Relaxed structures from a DFT study of these cases:
- an O vacancy with added S near the interface of amorphous Al2O3 on amorphous InGaZnO4
- an O vacancy near the interface of amorphous Al2O3 on amorphous InGaZnO4

They can include metastable forms and reference structures, such as a clean host or a free molecule. Learned potentials proposed many of the starting structures, and made any amorphous part.

A periodic cell (Al52Ga20In20O157SZn20), relaxed in r2SCAN:
270
Lattice="11 0 0 0 11 0 0 0 25.6374" pbc="T T T"
O 7.576 9.488 0.192
O 0.278 9.93 0.24
Ga 8.289 3.751 0.287
In 2.564 3.959 0.464
O 5.674 7.211 0.616
Zn 6.949 0.256 0.659
Zn 3.554 0.53 0.658
Ga 5.685 5.326 1.032
O 8.966 5.345 1.016
In 9.407 9.091 1.036
In 3.557 7.515 1.073
O 1.377 7.728 1.133
O 5.855 3.238 1.155
In 10.942 6.154 1.157
O 3.835 5.386 1.299
O 3.097 2.216 1.596
O 9.068 2.689 1.606
Zn 10.969 2.913 1.634
O 3.31 9.799 1.551
O 0.391 0.99 1.733
Zn 1.438 9.642 1.869
O 0.918 4.49 2.162
O 5.771 0.261 2.291
O 8.763 10.612 2.42
Ga 5.754 2.089 2.52
O 9.616 7.545 2.523
O 6.383 5.628 2.802
Zn 8.407 5.819 2.855
Ga 10.333 0.316 3.06
O 4.243 7.699 3.091
Ga 2.819 2.04 3.385
In 4.213 9.888 3.448
Zn 8.81 2.901 3.51
O 0.347 9.742 3.505
O 1.009 6.723 3.734
O 7.147 2.014 3.752
O 4.577 2.654 3.862
Zn 4.963 4.689 3.882
Ga 1.293 4.872 3.962
Ga 10.684 7.993 3.987
O 2.843 0.368 4.064
In 7.344 10.867 4.091
O 9.316 4.608 4.181
O 1.599 2.998 4.31
Zn 2.828 7.137 4.296
In 5.966 7.342 4.3
O 10.059 1.465 4.473
O 3.188 5.19 4.512
O 5.939 9.409 4.456
O 7.841 6.971 5.045
O 2.853 8.908 5.072
Zn 1.551 10.333 5.067
O 6.291 4.207 5.259
Ga 5.836 2.425 5.388
O 8.699 9.974 5.435
Zn 0.178 2.845 5.671
O 10.566 8.05 5.786
O 6.615 0.865 5.925
O 0.824 4.841 5.885
In 8.185 5.057 5.855
O 4.895 7.008 6.125
In 2.808 4.087 6.346
In 9.697 0.457 6.425
O 4.354 2.525 6.64
Zn 0.255 6.473 6.712
In 8.626 8.206 6.663
O 0.655 10.66 6.726
In 3.683 8.489 6.911
O 1.625 2.452 7.133
O 9.82 2.493 7.081
Zn 3.04 1.164 7.426
O 9.387 6.188 7.383
O 4.108 10.517 7.426
O 1.678 7.661 7.581
In 6.315 10.782 7.665
Zn 5.229 6.112 7.76
O 6.973 8.752 7.853
Ga 0.712 9.251 7.907
S 7.049 4.484 7.998
O 3.857 4.762 7.967
O 8.436 0.269 8.139
Ga 4.997 3.252 8.308
O 6.132 1.742 8.616
In 8.21 2.365 8.582
O 10.029 8.933 8.648
In 0.336 2.864 8.773
O 4.128 8.337 8.988
Zn 8.838 5.452 9.146
O 1.84 9.631 9.39
Ga 3.82 10.186 9.384
O 3.275 1.061 9.458
O 10.925 0.999 9.611
O 9.559 3.69 9.649
O 5.666 6.227 9.642
Zn 2.216 7.535 9.555
In 6.279 8.201 9.777
O 5.684 10.334 9.901
O 1.772 3.72 9.954
In 9.324 10.802 9.996
O 4.742 3.39 10.172
Ga 10.001 7.81 10.184
Zn 1.542 0.293 10.315
O 0.439 6.726 10.299
O 8.32 6.995 10.27
Zn 6.065 1.292 10.52
O 8.08 1.427 10.615
Ga 4.558 5.172 10.755
Ga 3.072 2.663 10.851
O 3.119 6.472 10.884
O 9.798 9.294 11.327
In 1.347 5.163 11.528
In 9.216 2.801 11.745
O 2.156 1.339 11.772
O 3.397 9.41 11.823
Zn 7.474 6.224 11.985
O 5.887 8.485 12.017
O 3.238 4.135 12.112
Ga 4.208 7.529 12.056
O 5.226 1.245 12.232
O 10.919 3.779 12.27
O 5.398 5.955 12.281
O 8.063 4.463 12.369
Zn 5.053 10.344 12.377
O 10.146 1.098 12.815
Ga 0.963 1.274 13.116
Ga 9.81 8.859 13.121
O 8.297 7.703 13.229
Ga 2.308 9.17 13.345
O 0.583 8.24 13.36
Zn 4.29 4.768 13.578
O 3.225 7.435 13.574
Ga 5.96 1.997 13.705
O 0.991 5.506 13.684
O 7.817 2.169 13.812
Ga 6.704 8.426 13.794
Al 0.097 4.033 14.043
O 1.492 10.738 13.983
O 5.878 3.783 14.07
Al 7.748 4.046 14.06
O 6.291 10.198 14.073
O 1.063 2.59 14.334
Al 0.778 6.956 14.582
O 9.508 9.891 14.589
In 9.319 1.016 14.806
O 9.475 3.925 14.824
O 7.45 5.573 15.033
O 3.182 9.298 15.138
O 5.764 7.623 15.256
O 5.324 1.432 15.395
O 4.126 5.726 15.351
Al 3.665 7.559 15.372
O 10.261 7.188 15.47
Al 1.978 10.443 15.714
Al 6.201 10.922 15.685
O 3.095 3.439 15.824
O 1.994 6.839 15.82
Al 5.832 5.722 15.855
Al 8.715 6.444 15.96
Al 9.89 8.916 16.026
Al 1.42 2.551 16.095
Al 2.451 5.087 16.105
O 7.846 0.29 16.238
O 0.682 4.29 16.166
O 2.253 1.027 16.325
O 10.539 1.899 16.419
Al 4.615 2.773 16.413
O 8.264 8.178 16.368
O 0.488 9.641 16.401
Al 9.838 3.6 16.655
O 5.747 4.12 16.79
O 5.573 9.743 16.815
Al 6.58 8.219 16.952
O 8.082 2.822 17.208
O 8.938 5.166 17.186
O 3.978 7.681 17.31
O 6.63 6.398 17.401
Al 7.293 4.341 17.617
O 2.738 10.175 17.7
Al 7.91 1.17 17.773
Al 4.211 9.327 17.849
O 4.297 1.954 17.933
O 2.554 5.226 17.877
O 1.54 2.595 18.076
Al 0.989 9.588 18.122
Al 2.639 1.075 18.159
Al 2.748 6.895 18.345
O 10.31 3.519 18.498
O 6.494 0.556 18.644
Al 1.156 4.331 18.617
O 1.39 7.959 18.602
O 10.205 9.102 18.604
Al 10.894 1.813 18.676
O 6.801 8.524 18.725
O 0.879 0.227 18.839
O 9.335 0.831 18.754
O 0.117 5.764 18.876
Al 9.465 5.054 19.224
Al 7.222 6.799 19.156
O 7.487 4.738 19.332
Al 10.699 7.446 19.302
O 8.953 6.836 19.369
Al 5.123 1.525 19.471
O 4.572 9.356 19.63
Al 9.481 10.321 19.666
Al 6.396 9.986 19.793
O 3.345 0.897 19.893
O 3.479 6.76 19.957
O 1.871 4.271 20.339
O 5.996 2.812 20.446
O 5.966 6.401 20.352
O 0.446 1.935 20.463
O 7.997 10.219 20.526
Al 0.977 0.218 20.73
Al 6.164 4.632 20.772
Al 4.861 7.774 20.751
O 2.063 9.772 20.843
O 5.574 0.363 20.88
O 9.795 4.706 20.95
O 0.114 7.478 21.026
Al 3.76 10.472 20.951
Al 2.96 5.489 21.053
O 10.446 10.393 21.095
Al 1.308 3.026 21.474
O 6.219 8.79 21.46
O 4.388 4.579 21.615
Al 6.605 1.668 21.806
Al 0.078 5.785 21.831
Al 1.671 8.188 21.776
O 3.625 8.29 22.002
Al 7.601 9.632 22.143
O 8.27 2.345 22.232
O 1.853 6.3 22.165
O 7.195 4.862 22.287
Al 8.873 4.196 22.381
O 1.005 0.485 22.54
O 2.701 2.469 22.484
O 0.469 4.003 22.646
O 3.868 10.953 22.755
Al 4.152 3.381 22.897
Al 10.614 10.256 22.878
O 6.999 0.119 23.014
O 9.068 9.087 22.992
O 5.617 2.409 23.113
O 9.794 5.942 23.098
Al 2.474 0.876 23.305
O 0.776 8.878 23.277
O 5.028 6.458 23.561
Al 4.142 7.925 23.629
Al 6.579 5.774 23.683
Al 5.352 10.849 23.731
Al 9.281 7.468 23.758
Al 8.7 1.722 23.854
O 9.998 0.542 24.186
O 9.313 3.542 24.183
O 7.577 7.176 24.177
O 5.355 9.143 24.235
Al 0.091 3.959 24.33
O 4.061 3.498 24.662
O 2.823 8.045 24.759
O 2.144 0.556 24.963
Al 5.711 2.662 25.004
Al 1.046 8.412 25.013
O 6.681 4.619 25.069
O 5.196 0.831 25.213
O 7.504 1.966 25.167
O 0.994 5.174 25.204
O 10.269 7.68 25.221
Al 6.553 8.238 25.177
O 0.58 2.599 25.341
Al 0.441 0.763 25.502

A periodic cell (Al52Ga20In20O157SZn20, charge +3, net moment 1 μB), relaxed in r2SCAN:
270
Lattice="11 0 0 0 11 0 0 0 25.6374" pbc="T T T"
O 7.561 9.478 0.234
Ga 8.312 3.695 0.277
O 0.296 9.906 0.263
In 2.55 3.889 0.451
Zn 6.942 0.256 0.68
Zn 3.568 0.511 0.691
O 5.709 7.168 0.677
Ga 5.79 5.284 0.981
In 9.404 9.086 1.039
O 8.966 5.282 1.071
In 10.934 6.13 1.147
In 3.571 7.484 1.071
O 1.391 7.688 1.147
O 5.903 3.214 1.15
O 3.901 5.274 1.381
O 9.081 2.599 1.584
Zn 10.974 2.887 1.627
O 3.354 9.784 1.605
O 3.144 2.203 1.653
O 0.442 0.975 1.754
Zn 1.473 9.599 1.864
O 0.925 4.46 2.16
O 5.846 0.327 2.372
O 9.58 7.545 2.537
O 8.806 10.607 2.452
Ga 5.813 2.16 2.591
O 6.36 5.446 2.844
Zn 8.459 5.772 2.923
Ga 10.383 0.291 3.068
O 4.197 7.582 3.075
Zn 4.416 4.759 3.252
Ga 2.86 2.008 3.438
Zn 8.837 2.842 3.463
O 0.389 9.716 3.52
In 4.275 9.808 3.494
O 0.939 6.716 3.754
O 7.14 2.136 3.897
O 4.607 2.826 3.89
Ga 1.126 4.858 3.975
Ga 10.648 8 3.99
O 9.522 4.507 4.115
In 6.032 7.171 4.138
In 7.348 10.845 4.063
O 2.962 0.352 4.154
Zn 2.767 7.119 4.303
O 6.085 9.218 4.265
O 1.605 2.959 4.358
O 10.078 1.41 4.511
O 3.037 5.178 4.509
O 7.888 6.698 5.024
Zn 1.618 10.233 5.023
O 2.943 8.846 5.12
Ga 5.777 2.374 5.461
O 8.68 9.982 5.475
Zn 0.046 2.847 5.63
O 6.367 0.675 5.795
O 10.553 8.068 5.812
O 0.724 4.82 5.901
In 8.548 4.806 5.926
O 4.927 6.838 5.925
O 6.615 3.924 6.11
In 2.683 3.9 6.222
In 9.708 0.472 6.446
O 4.127 2.28 6.522
In 8.549 8.121 6.541
Zn 0.312 6.504 6.703
O 0.763 10.701 6.705
Zn 5.361 5.277 6.845
O 9.419 2.817 6.872
In 3.854 8.28 6.923
Zn 2.729 0.891 7.129
O 1.371 2.414 7.125
O 4.083 10.364 7.348
O 9.408 6.131 7.371
O 1.734 7.648 7.583
In 6.321 10.776 7.621
O 3.863 4.508 7.835
O 6.999 8.741 7.824
Ga 0.773 9.25 7.867
O 8.415 0.418 8.096
Ga 4.42 2.761 8.429
O 6.069 1.846 8.523
In 8.045 2.532 8.537
O 10.102 9.045 8.648
S 6.672 5.087 8.696
In 0.29 3.009 8.812
O 4.257 8.24 9.03
O 3.292 1.199 9.143
Zn 8.948 5.588 9.18
Ga 3.858 10.164 9.246
O 1.957 9.681 9.327
O 10.925 1.067 9.453
Zn 2.264 7.508 9.529
O 9.472 3.768 9.572
In 6.325 8.213 9.75
O 5.9 5.939 9.844
O 5.68 10.403 9.784
O 1.738 3.829 10.001
In 9.321 10.924 9.97
Zn 1.577 0.398 10.107
Ga 10.024 7.959 10.19
O 4.59 3.318 10.268
O 0.416 6.796 10.266
O 8.335 7.124 10.272
Zn 6.043 1.309 10.499
O 8.032 1.526 10.548
O 3.161 6.451 10.848
Ga 4.481 5.062 10.943
Ga 2.933 2.776 11.033
O 9.793 9.421 11.323
In 1.254 5.277 11.563
O 2.113 1.302 11.679
In 9.135 2.82 11.799
O 3.397 9.395 11.834
O 5.903 8.486 11.94
Zn 7.495 6.303 12.039
Ga 4.2 7.553 12.061
O 5.201 1.243 12.211
O 10.874 3.792 12.234
O 3.15 4.205 12.241
O 5.356 5.977 12.336
O 8.025 4.524 12.357
Zn 4.998 10.354 12.426
O 10.109 1.093 12.756
Ga 0.922 1.248 13.07
Ga 9.803 8.941 13.115
O 8.295 7.769 13.212
O 0.551 8.259 13.338
Ga 2.282 9.164 13.337
O 3.193 7.417 13.565
Ga 5.94 2.011 13.679
O 7.803 2.195 13.731
Zn 4.247 4.798 13.7
O 0.887 5.553 13.652
Ga 6.695 8.454 13.795
O 5.859 3.796 14.046
Al 0.071 4.037 14.037
O 1.484 10.749 13.951
Al 7.715 4.086 14.054
O 6.248 10.214 14.056
O 1.064 2.59 14.263
Al 0.73 6.988 14.588
O 9.497 9.939 14.595
In 9.292 1.056 14.791
O 9.438 3.905 14.799
O 7.44 5.611 15.026
O 3.164 9.31 15.11
O 5.753 7.653 15.247
O 5.309 1.457 15.367
O 4.117 5.764 15.407
Al 3.639 7.579 15.374
O 10.235 7.227 15.49
Al 1.971 10.464 15.692
Al 6.173 10.945 15.677
O 3.09 3.469 15.784
O 1.965 6.847 15.803
Al 5.832 5.77 15.878
Al 1.409 2.555 16.043
Al 8.69 6.483 15.981
Al 9.872 8.958 16.036
O 0.663 4.295 16.08
Al 2.418 5.102 16.109
O 7.819 0.325 16.214
O 2.261 1.048 16.294
O 10.538 1.914 16.373
Al 4.611 2.801 16.394
O 8.243 8.226 16.363
O 0.486 9.664 16.383
Al 9.828 3.607 16.638
O 5.754 4.145 16.774
O 5.558 9.77 16.818
Al 6.573 8.259 16.96
O 8.09 2.834 17.202
O 8.942 5.182 17.181
O 3.957 7.706 17.305
O 6.641 6.434 17.401
Al 7.297 4.346 17.612
O 2.732 10.198 17.686
Al 7.908 1.181 17.763
O 4.301 1.98 17.911
O 2.511 5.236 17.874
Al 4.2 9.347 17.857
Al 2.646 1.096 18.134
O 1.532 2.602 18.051
Al 0.987 9.605 18.1
Al 2.738 6.907 18.336
O 10.32 3.532 18.486
O 6.497 0.573 18.645
O 1.374 7.97 18.597
O 10.192 9.11 18.578
O 9.339 0.84 18.741
Al 10.898 1.817 18.682
Al 1.162 4.313 18.651
O 6.802 8.544 18.735
O 0.877 0.229 18.842
O 0.127 5.758 18.951
Al 9.452 5.045 19.239
Al 7.221 6.818 19.16
O 7.491 4.753 19.327
Al 10.693 7.461 19.269
O 8.962 6.843 19.379
Al 5.127 1.554 19.452
O 4.571 9.373 19.638
Al 9.484 10.331 19.659
Al 6.402 10.008 19.795
O 3.35 0.928 19.874
O 3.481 6.762 19.937
O 1.899 4.242 20.343
O 5.991 2.829 20.448
O 5.968 6.412 20.358
O 0.45 1.933 20.469
O 8.004 10.23 20.533
Al 0.989 0.212 20.727
Al 4.86 7.789 20.744
Al 6.164 4.641 20.771
O 5.573 0.382 20.876
O 2.104 9.784 20.86
Al 3.788 10.528 20.935
O 9.777 4.678 20.963
Al 2.975 5.482 21.024
O 0.129 7.477 21.021
O 10.47 10.353 21.085
Al 1.335 3.001 21.486
O 6.209 8.804 21.475
O 4.387 4.595 21.64
Al 6.594 1.67 21.803
Al 0.05 5.732 21.841
Al 1.717 8.221 21.795
O 3.624 8.214 22.028
O 1.811 6.307 22.098
Al 7.609 9.626 22.145
O 8.266 2.321 22.231
O 7.196 4.852 22.284
Al 8.848 4.142 22.382
O 1.013 0.478 22.544
O 2.72 2.451 22.506
O 0.5 4.005 22.645
O 3.886 10.928 22.76
Al 4.161 3.382 22.913
Al 10.626 10.243 22.878
O 7.01 0.109 23.03
O 9.081 9.072 22.989
O 5.62 2.402 23.125
O 9.8 5.937 23.109
Al 2.49 0.85 23.316
O 0.792 8.864 23.285
Al 6.601 5.764 23.681
O 5.034 6.42 23.658
Al 4.16 7.893 23.65
Al 5.364 10.815 23.746
Al 8.689 1.662 23.844
Al 9.284 7.46 23.769
O 10.012 0.512 24.197
O 9.332 3.507 24.178
O 7.585 7.168 24.198
Al 0.103 3.935 24.324
O 5.355 9.114 24.271
O 4.079 3.488 24.688
O 2.83 8.003 24.776
O 2.168 0.532 24.98
Al 5.72 2.617 25.005
Al 1.05 8.386 25.024
O 6.731 4.598 25.056
O 5.204 0.8 25.234
O 7.511 1.94 25.163
O 1.011 5.15 25.207
O 10.274 7.663 25.236
Al 6.558 8.214 25.209
O 0.615 2.581 25.346
Al 0.462 0.736 25.509

A periodic cell (Al52Ga20In20O157SZn20, charge +1, net moment 1 μB), relaxed in r2SCAN:
270
Lattice="11 0 0 0 11 0 0 0 25.6374" pbc="T T T"
O 7.56 9.48 0.213
O 0.303 9.911 0.246
Ga 8.303 3.716 0.283
In 2.543 3.893 0.447
Zn 6.959 0.264 0.679
Zn 3.576 0.517 0.696
O 5.701 7.167 0.65
Ga 5.783 5.285 0.976
In 9.406 9.095 1.023
O 5.903 3.215 1.137
O 8.95 5.304 1.074
In 3.567 7.487 1.065
O 1.389 7.695 1.133
In 10.928 6.141 1.16
O 3.895 5.277 1.369
O 3.133 2.209 1.644
O 9.072 2.616 1.578
Zn 10.965 2.892 1.625
O 3.356 9.78 1.587
O 0.431 0.98 1.737
Zn 1.474 9.605 1.856
O 0.923 4.46 2.15
O 5.837 0.334 2.346
O 8.797 10.622 2.419
O 9.586 7.563 2.52
Ga 5.81 2.164 2.584
O 6.345 5.444 2.829
Zn 8.454 5.794 2.941
Ga 10.375 0.296 3.058
O 4.186 7.577 3.067
Zn 4.414 4.766 3.256
Ga 2.848 2.018 3.433
Zn 8.837 2.852 3.469
O 0.388 9.727 3.505
In 4.271 9.806 3.486
O 0.933 6.719 3.722
O 7.139 2.131 3.88
O 4.595 2.825 3.873
Ga 1.101 4.858 3.972
Ga 10.65 8.01 3.982
O 2.946 0.348 4.115
O 9.534 4.52 4.102
In 6.02 7.164 4.147
In 7.343 10.854 4.053
O 6.092 9.213 4.219
Zn 2.76 7.116 4.308
O 1.584 2.955 4.353
O 10.066 1.421 4.49
O 3.018 5.175 4.493
O 7.901 6.7 4.979
Zn 1.618 10.238 5.021
O 2.945 8.851 5.11
Ga 5.755 2.379 5.457
O 8.681 9.984 5.451
Zn 0.021 2.86 5.643
O 6.321 0.666 5.768
O 10.571 8.088 5.8
O 0.716 4.833 5.891
In 8.528 4.802 5.921
O 4.909 6.835 5.921
O 6.569 3.95 6.051
In 2.663 3.906 6.22
In 9.714 0.471 6.434
O 4.1 2.279 6.512
In 8.553 8.122 6.524
Zn 0.307 6.514 6.709
O 0.787 10.709 6.714
O 9.37 2.861 6.843
Zn 5.339 5.28 6.88
In 3.856 8.286 6.924
Zn 2.704 0.896 7.145
O 1.342 2.423 7.13
O 9.407 6.161 7.348
O 4.076 10.371 7.36
O 1.744 7.648 7.587
In 6.314 10.791 7.616
O 3.814 4.503 7.842
O 6.995 8.754 7.809
Ga 0.787 9.253 7.874
O 8.406 0.437 8.079
Ga 4.407 2.776 8.422
O 6.053 1.848 8.505
In 8.037 2.559 8.535
S 6.674 5.08 8.699
O 10.115 9.046 8.654
In 0.295 3.013 8.835
O 4.263 8.238 9.035
Zn 8.905 5.589 9.139
O 3.275 1.226 9.155
O 1.966 9.686 9.341
Ga 3.858 10.165 9.255
O 10.907 1.082 9.513
Zn 2.287 7.504 9.537
O 9.488 3.774 9.589
In 6.343 8.204 9.741
O 5.661 10.413 9.816
O 5.956 5.936 9.922
O 1.752 3.823 10.021
In 9.293 10.905 9.951
Zn 1.563 0.397 10.123
Ga 10.052 7.953 10.195
O 4.614 3.313 10.276
O 0.471 6.823 10.304
O 8.366 7.131 10.283
Zn 6.032 1.337 10.492
O 8.021 1.534 10.548
Ga 4.518 5.063 10.949
O 3.187 6.442 10.861
Ga 2.952 2.764 11.028
O 9.831 9.423 11.333
In 1.281 5.274 11.571
O 2.128 1.294 11.697
In 9.156 2.829 11.763
O 3.399 9.383 11.855
Zn 7.498 6.284 12.001
O 5.904 8.479 11.954
Ga 4.204 7.544 12.078
O 5.204 1.241 12.221
O 10.885 3.798 12.241
O 3.165 4.189 12.249
O 8.027 4.509 12.366
O 5.356 5.972 12.38
Zn 5.025 10.346 12.383
O 10.115 1.114 12.78
Ga 0.931 1.247 13.078
Ga 9.804 8.926 13.113
O 8.3 7.752 13.219
O 0.557 8.254 13.367
Ga 2.286 9.16 13.351
O 3.191 7.409 13.582
Ga 5.941 2.002 13.69
Zn 4.253 4.791 13.704
O 0.905 5.541 13.672
O 7.799 2.186 13.758
Ga 6.696 8.438 13.788
Al 0.076 4.029 14.034
O 1.486 10.747 13.968
O 5.861 3.785 14.069
Al 7.721 4.071 14.059
O 6.259 10.202 14.059
O 1.075 2.589 14.275
Al 0.737 6.977 14.602
O 9.503 9.927 14.597
In 9.295 1.046 14.792
O 9.449 3.903 14.807
O 7.444 5.596 15.035
O 3.161 9.3 15.131
O 5.755 7.641 15.252
O 5.311 1.443 15.382
O 4.118 5.752 15.419
Al 3.639 7.568 15.384
O 10.238 7.212 15.5
Al 1.969 10.456 15.707
Al 6.179 10.931 15.676
O 3.094 3.458 15.799
O 1.968 6.838 15.822
Al 5.835 5.754 15.879
Al 8.69 6.472 15.989
Al 9.875 8.946 16.035
Al 1.411 2.55 16.055
O 0.67 4.287 16.105
Al 2.425 5.093 16.122
O 7.825 0.305 16.221
O 2.26 1.041 16.308
O 10.541 1.905 16.379
Al 4.613 2.788 16.406
O 8.245 8.216 16.367
O 0.483 9.657 16.397
Al 9.834 3.598 16.643
O 5.753 4.133 16.788
O 5.555 9.76 16.817
Al 6.57 8.248 16.957
O 8.087 2.817 17.199
O 8.935 5.164 17.181
O 3.961 7.694 17.315
O 6.64 6.426 17.401
Al 7.299 4.329 17.618
O 2.731 10.191 17.693
Al 7.908 1.167 17.766
O 4.297 1.97 17.926
O 2.532 5.225 17.884
Al 4.199 9.338 17.857
Al 2.639 1.088 18.148
O 1.533 2.601 18.062
Al 0.984 9.595 18.117
Al 2.739 6.896 18.35
O 10.312 3.52 18.489
O 6.494 0.561 18.644
Al 1.157 4.323 18.648
O 1.386 7.967 18.604
O 10.2 9.106 18.599
O 9.338 0.833 18.745
Al 10.897 1.815 18.688
O 6.796 8.537 18.73
O 0.878 0.23 18.844
O 0.12 5.762 18.89
Al 9.463 5.056 19.222
Al 7.223 6.812 19.157
O 7.488 4.739 19.327
Al 10.7 7.45 19.303
O 8.954 6.839 19.362
Al 5.125 1.536 19.465
O 4.569 9.362 19.635
Al 9.485 10.326 19.667
Al 6.397 9.996 19.796
O 3.346 0.909 19.886
O 3.48 6.755 19.953
O 1.888 4.257 20.349
O 6 2.813 20.448
O 5.97 6.403 20.352
O 0.454 1.935 20.471
O 8 10.224 20.529
Al 0.987 0.214 20.734
Al 4.861 7.778 20.742
Al 6.171 4.631 20.766
O 5.573 0.368 20.878
O 9.798 4.701 20.945
O 2.079 9.772 20.852
Al 3.769 10.491 20.946
O 0.115 7.48 21.029
Al 2.968 5.486 21.057
O 10.454 10.393 21.097
Al 1.324 3.015 21.486
O 6.218 8.79 21.465
O 4.397 4.584 21.627
Al 6.607 1.662 21.808
Al 0.078 5.781 21.825
Al 1.68 8.18 21.775
O 3.628 8.252 22.01
Al 7.609 9.625 22.142
O 8.278 2.332 22.234
O 1.849 6.289 22.163
O 7.21 4.855 22.274
Al 8.884 4.178 22.376
O 1.02 0.479 22.549
O 2.715 2.463 22.502
O 0.469 3.993 22.644
O 3.882 10.936 22.759
Al 4.163 3.383 22.907
Al 10.628 10.245 22.88
O 6.999 0.104 23.017
O 9.078 9.081 22.993
O 5.622 2.403 23.118
O 9.8 5.929 23.102
Al 2.493 0.863 23.316
O 0.789 8.866 23.283
O 5.037 6.429 23.614
Al 4.149 7.896 23.631
Al 6.602 5.767 23.665
Al 5.36 10.816 23.741
Al 9.29 7.461 23.754
Al 8.714 1.7 23.851
O 10.018 0.527 24.197
O 9.329 3.523 24.191
O 7.587 7.171 24.181
Al 0.1 3.954 24.326
O 5.351 9.113 24.255
O 4.078 3.49 24.68
O 2.833 8.007 24.768
O 2.176 0.55 24.981
Al 5.721 2.616 24.998
O 6.724 4.606 25.044
Al 1.051 8.385 25.013
O 5.203 0.803 25.223
O 7.512 1.943 25.153
O 1.004 5.165 25.21
O 10.272 7.664 25.225
Al 6.557 8.216 25.193
O 0.616 2.593 25.339
Al 0.467 0.744 25.504
